Relaxed surfaces of CsIr2O6 (Fd-3m)

Miller indices refer to the conventional cell with roughly a = 10.1 Å. A slab's termination, or an adsorbate's site, needn't be the most stable one. Unless it was free, the lattice is the bulk crystal's, which may come from another functional.

A (110) slab (6 Cs, 12 Ir and 36 O atoms), relaxed in PBEsol with the first 24 atoms held:
54
Lattice="7.1434 0 0 0 10.1023 0 0 0 27.0951" pbc="T T F"
O 3.979 3.788 11.762
O 6.736 3.788 11.762
O 0.408 6.314 11.762
O 3.164 6.314 11.762
Ir 5.358 2.526 12.169
Ir 1.786 7.577 12.169
O 3.979 1.263 12.577
O 6.736 1.263 12.577
O 0.408 8.84 12.577
O 3.164 8.84 12.577
Ir 0 0 13.955
Ir 3.572 0 13.955
O 1.786 0.686 13.955
O 5.358 3.212 13.955
Cs 1.786 3.788 13.955
Cs 5.358 6.314 13.955
O 1.786 6.89 13.955
O 5.358 9.416 13.955
O 3.979 1.263 15.333
O 6.736 1.263 15.333
O 0.408 8.84 15.333
O 3.164 8.84 15.333
Ir 5.358 2.526 15.741
Ir 1.786 7.577 15.741
O 5.366 1.637 7.332
O 1.794 8.466 7.332
Ir 5.358 2.644 8.722
Ir 1.786 7.458 8.722
O 3.907 3.757 8.958
O 6.809 3.756 8.961
O 0.335 6.345 8.958
O 3.237 6.346 8.961
O 1.786 4.368 10.343
O 5.357 5.734 10.343
O 5.35 1.727 10.351
Ir 0 5.052 10.385
Ir 3.572 5.05 10.385
O 1.778 8.375 10.351
Cs 1.785 1.427 10.612
Cs 5.357 8.675 10.612
O 6.711 3.852 16.04
O 3.139 6.251 16.04
O 3.836 3.67 16.147
O 0.264 6.432 16.147
Cs 1.779 1.227 17.313
O 1.728 4.285 17.28
O 5.3 5.817 17.28
Cs 5.351 8.875 17.313
Ir 3.565 5.043 17.421
Ir 7.137 5.059 17.421
O 5.444 2.006 17.472
O 1.872 8.096 17.472
O 3.5 4.905 19.124
O 7.072 5.197 19.124

A (111) slab (8 Cs, 16 Ir and 48 O atoms, net moment 0.5 μB), relaxed in PBEsol:
72
Lattice="7.1434 0 0 0 12.3727 0 0 0 28.0451" pbc="T T F"
Ir 5.358 3.094 8.73
O 5.358 4.864 9.036
O 3.836 2.205 9.06
O 6.879 2.205 9.06
Cs 1.786 5.353 9.116
Cs 5.358 11.232 9.131
O 0.584 8.591 9.481
O 2.988 8.591 9.481
O 1.786 10.678 9.477
O 0.367 0.2 10.732
O 3.204 0.2 10.732
O 1.786 2.603 10.695
O 3.969 6.452 10.716
O 6.746 6.452 10.716
O 5.358 8.898 10.794
Ir 0.029 2.03 11.083
Ir 3.543 2.03 11.083
Ir 5.358 5.219 11.064
Ir 0.026 8.297 11.142
Ir 3.546 8.297 11.142
Ir 1.786 11.312 11.129
O 3.982 3.897 11.268
O 6.733 3.897 11.268
O 5.358 1.47 11.352
O 1.786 7.678 11.705
O 0.361 10.115 11.719
O 3.211 10.115 11.719
O 4.036 7.899 12.936
O 6.679 7.899 12.936
O 1.786 12.014 12.877
O 0.369 1.992 12.99
O 3.203 1.992 12.99
O 5.358 5.459 12.993
Cs 1.786 5.06 13.186
Cs 5.358 11.432 13.443
Ir 1.786 1.167 14.002
Ir 5.358 7.081 14.043
Cs 1.786 9.189 14.602
Cs 5.358 3.188 14.859
O 0.464 0.35 15.109
O 3.107 0.35 15.109
O 1.786 2.789 15.052
O 3.941 6.256 15.055
O 6.775 6.256 15.055
O 5.358 8.608 15.168
O 5.358 0.571 16.34
O 3.932 10.507 16.326
O 6.783 10.507 16.326
O 1.786 6.779 16.693
O 0.41 4.352 16.777
O 3.161 4.352 16.777
Ir 5.358 9.309 16.916
Ir 3.598 12.324 16.903
Ir 7.117 12.324 16.903
Ir 1.786 3.03 16.981
Ir 3.6 6.218 16.962
Ir 7.115 6.218 16.962
O 0.397 1.796 17.329
O 3.174 1.796 17.329
O 3.939 8.049 17.313
O 6.776 8.049 17.313
O 1.786 11.723 17.251
O 5.358 5.645 17.35
O 5.358 9.943 18.568
O 4.156 12.03 18.564
O 6.559 12.03 18.564
Cs 5.358 2.896 18.929
Cs 1.786 9.389 18.914
O 1.786 3.384 19.009
O 0.265 6.044 18.985
O 3.307 6.044 18.985
Ir 1.786 5.154 19.315

A (210) slab (10 Cs, 20 Ir and 60 O atoms, net moment 0.2 μB), relaxed in PBEsol with the first 36 atoms held:
90
Lattice="10.1023 0 0 -5.0511 11.2947 0 0 0 27.4169" pbc="T T F"
O -0.686 2.824 11.578
O 3.212 2.824 11.578
Cs 6.314 2.824 11.578
O 3.788 8.987 11.836
Ir 0 1.129 12.143
Ir -2.526 6.777 12.143
O 6.314 8.213 12.094
O -1.263 5.34 12.192
O 1.263 4.567 12.45
O -4.365 10.73 12.708
Cs -1.263 10.73 12.708
O 1.839 10.73 12.708
O 6.314 5.598 12.966
O 3.788 4.825 13.223
O 1.263 1.952 13.322
Ir 2.526 3.388 13.273
Ir 5.051 9.036 13.273
O 8.84 1.179 13.58
O -1.839 7.342 13.837
Cs 1.263 7.342 13.837
O 4.365 7.342 13.837
O 3.788 2.21 14.095
Ir 7.577 0 14.402
O 6.314 1.436 14.353
Ir 5.051 5.647 14.402
O 3.788 9.858 14.451
O -3.788 9.085 14.709
Cs -1.263 3.953 14.967
O 1.839 3.953 14.967
O 5.738 3.953 14.967
O 1.263 10.116 15.225
Ir 5.051 2.259 15.532
Ir -2.526 7.906 15.532
O -1.263 9.343 15.482
O 6.314 6.47 15.581
O 3.788 5.697 15.839
O 5.597 0.437 7.29
O 6.792 6.197 7.617
O 1.828 1.702 8.222
Cs 9.08 1.791 8.37
O -0.697 6.972 8.502
Ir 5.094 0.039 8.871
Ir -2.169 5.968 8.893
O 1.864 8.258 8.909
O 4 3.13 9.233
O -0.637 9.583 9.17
O 2.827 9.188 9.355
O -1.241 4.445 9.49
Cs -3.693 9.713 9.585
Ir 2.534 2.261 9.767
O 1.349 3.782 9.773
O 3.588 0.584 9.868
Ir 0.193 7.998 9.925
O 6.445 0.213 10.132
Cs 3.689 5.937 10.374
O 6.896 6.054 10.424
O 0.797 6.303 10.591
O 1.251 1.181 10.709
O 8.896 0.255 10.868
Ir 0.039 4.554 11.007
Ir 2.501 10.136 11.049
O -1.425 7.941 11.059
O 0.993 8.969 11.319
Cs 1.475 0.566 15.95
O 4.366 0.577 16.12
O 8.37 0.719 16.113
O 1.043 5.753 16.465
Ir 0 10.141 16.631
O 3.8 3.104 16.745
Ir 2.554 4.53 16.693
O -1.373 6.821 16.687
O 0.798 8.399 16.929
O 6.14 2.334 17.164
Cs 3.67 8.508 17.219
O -3.259 8.661 17.225
Ir 7.456 1.114 17.676
O 8.391 2.837 17.835
O 1.489 3.24 17.832
Ir 0.23 6.827 17.837
O 1.347 10.842 17.765
O -1.298 10.34 18.111
Cs 5.998 5.108 18.218
O 3.044 5.411 18.219
Ir -0.192 3.633 18.277
Ir -2.227 8.862 18.745
O 1.763 6.78 18.788
O -0.441 5.297 18.908
O -0.706 7.946 19.142
O 8.081 0.659 19.237
O -3.353 8.634 20.03

A (311) slab (8 Cs, 16 Ir and 48 O atoms, net moment 0.2 μB), relaxed in PBEsol with the first 28 atoms held:
72
Lattice="7.1434 0 0 -3.5717 11.846 0 0 0 28.5638" pbc="T T F"
O 1.786 8.908 12.345
O -0.408 10.4 12.411
O 3.979 10.4 12.411
Cs 5.358 4.846 12.585
O 1.786 0.784 12.825
Ir 1.786 2.692 12.966
Ir 0 8.615 12.966
Ir 3.572 8.615 12.966
O 1.786 4.6 13.107
Cs 5.358 0.538 13.347
O 0.408 6.83 13.52
O 3.164 6.83 13.52
O -1.786 8.323 13.587
O 0.408 2.523 14.282
O 3.164 2.523 14.282
Ir 1.786 5.923 14.489
O 0.408 9.323 14.696
O 3.164 9.323 14.696
O 5.358 3.523 15.391
O 0.408 5.016 15.457
O 3.164 5.016 15.457
Cs -1.786 11.308 15.631
O 1.786 7.246 15.871
Ir 0 3.231 16.012
Ir 3.572 3.231 16.012
Ir 1.786 9.154 16.012
O 1.786 11.062 16.152
Cs -1.786 7 16.393
O -0.214 1.495 8.169
O 4.004 3.193 8.288
O 3.902 8.272 8.655
O -0.478 7.795 8.798
Ir 5.038 4.396 9.12
O 1.861 2.582 9.347
O -0.373 3.927 9.266
Cs 1.738 10.292 9.481
Ir 0.068 2.033 9.815
Ir -1.888 8.149 9.794
O 4.754 5.985 9.902
O -1.695 10.019 9.943
Ir 3.593 2.222 10.028
O 3.158 0.431 10.413
O 5.399 1.619 10.407
Cs 1.657 6.096 10.379
O 0.388 0.297 10.477
O 3.984 8.026 11.213
O -0.521 7.91 11.274
Ir -1.773 11.293 11.424
O 0.483 2.77 11.558
O 3.328 2.912 11.749
O -0.406 1.415 16.486
O 3.964 1.462 16.6
O 1.788 2.933 16.665
O 0.161 9.052 17.217
O 3.426 9.077 17.2
Ir 5.373 0.603 17.549
O -0.457 3.84 17.746
O 3.961 4.018 17.742
O -1.774 10.546 18.482
Cs 1.756 5.852 18.649
O 0.395 11.637 18.683
O 3.209 11.667 18.674
Ir -0.005 9.834 18.885
Ir 3.599 9.849 18.872
O 5.322 1.911 19.003
O 1.797 9.3 19.15
Ir 5.302 3.783 19.156
Cs 1.852 1.784 19.395
O -0.622 4.653 20.065
O 3.904 3.941 20.237
O -0.597 9.027 20.301
O 4.178 9.021 20.284

A (311) slab (8 Cs, 16 Ir and 48 O atoms, net moment 0.2 μB), relaxed in PBEsol with the first 29 atoms held:
72
Lattice="7.1434 0 0 -3.5717 11.846 0 0 0 27.8686" pbc="T T F"
O 0.408 2.862 11.65
O 3.164 2.862 11.65
O 1.786 8.908 12.345
O -0.408 10.4 12.411
O 3.979 10.4 12.411
Cs 5.358 4.846 12.585
O 1.786 0.784 12.825
Ir 1.786 2.692 12.966
Ir 0 8.615 12.966
Ir 3.572 8.615 12.966
O 1.786 4.6 13.107
Cs 5.358 0.538 13.347
O 0.408 6.83 13.52
O 3.164 6.83 13.52
O -1.786 8.323 13.587
O 0.408 2.523 14.282
O 3.164 2.523 14.282
Ir 1.786 5.923 14.489
O 0.408 9.323 14.696
O 3.164 9.323 14.696
O 5.358 3.523 15.391
O 0.408 5.016 15.457
O 3.164 5.016 15.457
Cs -1.786 11.308 15.631
O 1.786 7.246 15.871
Ir 0 3.231 16.012
Ir 3.572 3.231 16.012
Ir 1.786 9.154 16.012
O 1.786 11.062 16.152
O 4.252 1.35 8.387
O 6.463 1.35 8.387
O -0.381 8.138 8.722
O 3.953 8.137 8.722
O -0.194 3.906 9.05
O 3.766 3.906 9.05
Ir 5.357 4.686 9.092
Cs 1.786 10.429 9.102
O 1.786 2.207 9.366
Ir -1.786 8.224 9.796
Ir -0.005 2.044 9.89
Ir 3.577 2.044 9.89
O -1.786 10.107 9.955
O -1.785 6.192 10.071
Cs 1.786 6.184 10.357
O 0.281 0.327 10.608
O 3.29 0.327 10.608
O 5.358 2.127 10.673
O -0.466 8.009 11.238
O 4.038 8.009 11.238
Ir -1.786 11.304 11.455
Cs -1.786 6.896 16.045
O -0.384 1.462 16.656
O 3.955 1.461 16.655
O 1.786 2.948 16.681
O 0.15 8.992 17.185
O 3.421 8.993 17.185
Ir 5.357 0.523 17.584
O -0.36 4.018 17.794
O 3.932 4.017 17.794
Cs 1.785 6.061 18.485
O -1.786 10.422 18.538
O 0.372 11.514 18.638
O 3.199 11.515 18.638
Ir -0.022 9.7 18.889
Ir 3.593 9.7 18.889
Ir 5.358 3.638 18.952
O 5.355 1.788 19.086
O 1.786 9.144 19.132
Cs 1.787 1.556 19.205
O -0.577 8.836 20.292
O 4.148 8.837 20.293
O 5.361 4.516 20.441

A (211) slab (10 Cs, 20 Ir and 60 O atoms, net moment 0.7 μB), relaxed in PBEsol:
90
Lattice="7.1434 0 0 0 17.4977 0 0 0 26.6906" pbc="T T F"
O 2.698 17.262 7.727
O 4.638 8.623 7.832
O 0.809 1.336 8.154
O 5.105 2.671 8.423
O 0.773 14.119 8.638
O 3 14.36 8.61
Ir 6.76 2.492 8.748
Cs 1.816 11.331 9.232
Ir 1.939 17.457 9.238
Ir 5.24 8.939 9.423
Cs 1.783 6.456 9.454
O 5.672 10.701 9.578
O 5.435 15.074 9.716
O 0.364 16.534 9.756
O 0.482 3.599 9.932
O 3.151 3.26 10.156
Ir 0.074 14.648 10.183
Ir 3.602 14.638 10.256
O 3.229 16.547 10.271
O 6.761 8.308 10.358
O 4.058 12.771 10.414
O 4.117 8.02 10.557
O 6.85 12.793 10.607
O 1.646 1.097 10.737
O 1.848 14.325 11.008
Ir 1.832 2.925 11.316
Ir 5.418 11.741 11.266
Cs 5.453 0.662 11.45
Cs 5.237 5.036 11.528
O 1.758 9.046 11.582
O 1.811 4.799 11.746
O 3.956 10.56 11.748
O 4.172 14.927 12.04
O 6.754 10.618 12.075
O 6.84 15.023 12.086
Ir 7.101 8.739 12.266
Ir 3.508 8.755 12.304
O 0.298 6.842 12.483
O 3.067 2.257 12.647
O 0.448 2.641 12.601
O 3.137 6.921 12.655
O 5.306 8.448 12.926
O 5.366 12.672 12.912
Ir 1.697 5.833 13.345
Cs 1.899 12.407 13.347
Ir 5.469 14.581 13.345
Cs 1.899 16.756 13.343
O 5.306 3.217 13.765
O 5.366 16.491 13.778
O 3.137 4.744 14.036
O 3.067 9.408 14.043
O 0.448 9.024 14.09
O 0.298 4.823 14.208
Ir 3.508 2.91 14.387
Ir 7.101 2.926 14.424
O 6.754 1.048 14.616
O 6.84 14.14 14.604
O 4.172 14.236 14.65
O 3.956 1.105 14.942
O 1.811 6.866 14.945
O 1.758 2.619 15.108
Cs 5.237 6.629 15.163
Cs 5.453 11.003 15.241
Ir 1.832 8.74 15.375
Ir 5.418 17.421 15.424
O 1.848 14.838 15.682
O 1.646 10.568 15.953
O 4.117 3.645 16.133
O 6.85 16.37 16.084
O 6.761 3.357 16.333
O 4.058 16.391 16.277
O 3.229 12.616 16.419
Ir 3.602 14.524 16.435
O 3.151 8.406 16.535
Ir 0.074 14.515 16.507
O 0.482 8.066 16.759
O 0.364 12.628 16.934
O 5.435 14.089 16.974
O 5.672 0.964 17.112
Cs 1.783 5.209 17.237
Ir 5.24 2.726 17.268
Cs 1.816 0.334 17.459
Ir 1.939 11.706 17.452
Ir 6.76 9.173 17.943
O 3 14.803 18.08
O 0.773 15.044 18.053
O 5.105 8.994 18.267
O 0.809 10.329 18.536
O 4.638 3.042 18.859
O 2.698 11.901 18.964

A (331) slab (10 Cs, 20 Ir and 60 O atoms, net moment 0.8 μB), relaxed in PBEsol with the first 32 atoms held:
90
Lattice="7.1434 0 0 3.5717 15.5687 0 0 0 27.9681" pbc="T T F"
O 5.358 11.623 11.931
O 3.979 3.371 12.46
O 6.736 3.371 12.46
O 8.929 9.165 12.51
Cs 5.358 8.604 12.643
O 3.979 13.836 12.825
O 6.736 13.836 12.825
Ir 5.358 15.159 12.932
O 0.408 0.913 13.039
O 3.164 0.913 13.039
Cs 1.786 6.146 13.222
O 5.358 5.584 13.354
O 3.164 11.378 13.405
O 7.551 11.378 13.405
O 1.786 3.126 13.934
Ir 3.572 2.458 14.091
Ir 7.143 2.458 14.091
Ir 8.929 10.243 14.091
O 5.358 1.79 14.249
O 3.164 9.107 14.778
O 7.551 9.107 14.778
O 5.358 14.901 14.828
Cs 8.929 14.34 14.96
O 3.979 4.004 15.143
O 6.736 4.004 15.143
Ir 5.358 5.326 15.25
O 3.979 6.649 15.357
O 6.736 6.649 15.357
Cs 5.358 11.881 15.54
O 0.408 1.545 15.722
O 3.164 1.545 15.722
O 8.929 11.32 15.672
O 5.871 2.546 7.605
O 5.237 13.356 7.873
O 6.695 5.308 8.118
O 3.924 5.123 8.278
Ir 5.416 4.005 8.397
O 2.082 0.319 8.692
Cs 5.22 10.479 8.686
O 9.12 9.469 8.796
O 1.794 6.107 9.29
O 5.303 7.26 9.374
Ir 5.414 14.287 9.362
Ir 7.1 6.603 9.488
Ir 3.576 6.533 9.589
O 4.97 3.502 10.13
O 4.032 13.17 10.111
O 6.798 13.229 10.071
Cs 1.792 2.848 10.403
O 7.451 8.186 10.44
Ir 8.931 9.421 10.571
O 3.11 8.039 10.688
O 3.2 10.72 10.749
O 7.579 10.743 10.734
O 6.903 5.331 10.916
Cs 5.325 0.277 11.013
O 5.386 15.333 11.047
O 4.055 5.829 11.276
O 8.94 12.96 11.618
Ir 5.352 4.506 11.799
Ir 3.572 12.3 11.778
Ir 7.148 12.301 11.762
O 5.374 8.876 16.087
Ir 3.589 8.18 16.364
Ir 7.126 8.172 16.383
Ir 1.789 0.557 16.479
O 1.775 7.585 16.616
O 3.889 14.961 17.087
O 5.389 5.025 17.151
Cs 1.843 4.596 17.256
O 3.407 9.743 17.365
O 7.504 9.712 17.445
O 6.679 15.247 17.488
Ir 8.998 10.824 17.707
Cs 5.441 2.02 17.804
O 3.367 12.116 17.82
O 1.504 1.636 17.922
O 6.517 7.31 17.958
O 3.856 7.209 18.054
O 8.923 14.301 18.076
Ir 7.159 13.711 18.273
O 7.634 11.993 18.403
Ir 3.572 13.817 18.512
O 5.392 13.258 18.638
Ir 5.209 6.154 18.791
O 4.301 4.74 19.322
O 9.335 10.38 19.415
Cs 5.335 9.977 19.583
O 3.439 14.27 20.174
O 5.843 6.743 20.307
